Relaxed structures from a DFT study of gaseous Mo(NtBu)Cl; name: (tert-butylimido)chloromolybdenum

They can include metastable forms and fragments. An ion may have rearranged or come apart. Learned potentials proposed many of the starting structures.

The neutral form of Mo(NtBu)Cl (4 C, 1 Cl, 9 H, 1 Mo and 1 N atoms, quartet), relaxed in ωB97X-D3(BJ):
16
pbc="F F F"
Mo -2.079 -1.33 1.629
C 1.643 -0.316 0.417
C 0.212 0.073 0.025
C 0.008 1.589 0.147
C -0.115 -0.408 -1.395
N -0.696 -0.576 0.952
H 1.861 0.003 1.447
H 2.369 0.162 -0.26
H 1.776 -1.407 0.357
H 0.692 2.123 -0.531
H 0.206 1.923 1.177
H -1.026 1.861 -0.114
H -1.151 -0.148 -1.661
H -0.002 -1.5 -1.467
H 0.561 0.062 -2.126
Cl -4.258 -2.11 1.405

The cation of Mo(NtBu)Cl (4 C, 1 Cl, 9 H, 1 Mo and 1 N atoms, charge +1, triplet), relaxed in ωB97X-D3(BJ):
16
pbc="F F F"
Mo -2.841 0.831 -0.508
C 0.601 -0.414 -1.195
C 0.074 -0.014 0.187
C 0.061 -1.195 1.164
C 0.816 1.199 0.759
N -1.325 0.397 -0.003
H 0.554 0.432 -1.897
H 0.03 -1.257 -1.61
H 1.652 -0.723 -1.096
H 1.096 -1.53 1.325
H -0.514 -2.041 0.758
H -0.36 -0.903 2.137
H 0.396 1.502 1.73
H 1.87 0.927 0.911
H 0.778 2.051 0.064
Cl -2.887 0.739 -2.722

The anion of Mo(NtBu)Cl (4 C, 1 Cl, 9 H, 1 Mo and 1 N atoms, charge -1, triplet), relaxed in ωB97X-D3(BJ):
16
pbc="F F F"
Mo -2.232 -1.29 1.47
C 1.514 -0.381 0.5
C 0.169 0.081 -0.08
C 0.027 1.604 0.06
C 0.059 -0.328 -1.556
N -0.894 -0.552 0.657
H 1.573 -0.113 1.566
H 2.365 0.08 -0.035
H 1.595 -1.477 0.425
H 0.823 2.137 -0.491
H 0.075 1.887 1.123
H -0.953 1.924 -0.327
H -0.921 -0.023 -1.955
H 0.13 -1.424 -1.645
H 0.857 0.135 -2.165
Cl -4.188 -2.26 2.453
